Relaxed structures from a DFT study of the gas-phase protolysis WOF4 + HCOOH → WO(HCOO)F3 + HF

They can include metastable forms and fragments. Learned potentials proposed many of the starting structures.

A free molecule (1 C, 3 F, 1 H, 3 O and 1 W atoms, singlet), relaxed in ωB97X-D3(BJ):
9
pbc="F F F"
W 0.118 -0.937 0.105
F 1.859 -0.391 0.43
F 0.067 -1.722 1.771
F -1.734 -0.882 0.088
O 0.391 -2.171 -0.983
O 0.029 0.625 -1.201
C -0.184 1.581 -0.341
H -0.287 2.609 -0.726
O -0.259 1.288 0.856

The reactants' complex (1 C, 4 F, 2 H, 3 O and 1 W atoms, singlet), relaxed in ωB97X-D3(BJ):
11
pbc="F F F"
W 0.103 -1.361 0.427
F -1.682 -1.261 -0.078
F 1.802 -0.754 0.868
F 0.499 -0.777 -1.354
F -0.387 -1.309 2.204
O 0.394 -2.993 0.23
O -0.291 0.932 0.643
C -0.259 1.883 -0.126
H -0.51 2.902 0.215
O 0.058 1.836 -1.391
H 0.275 0.904 -1.639
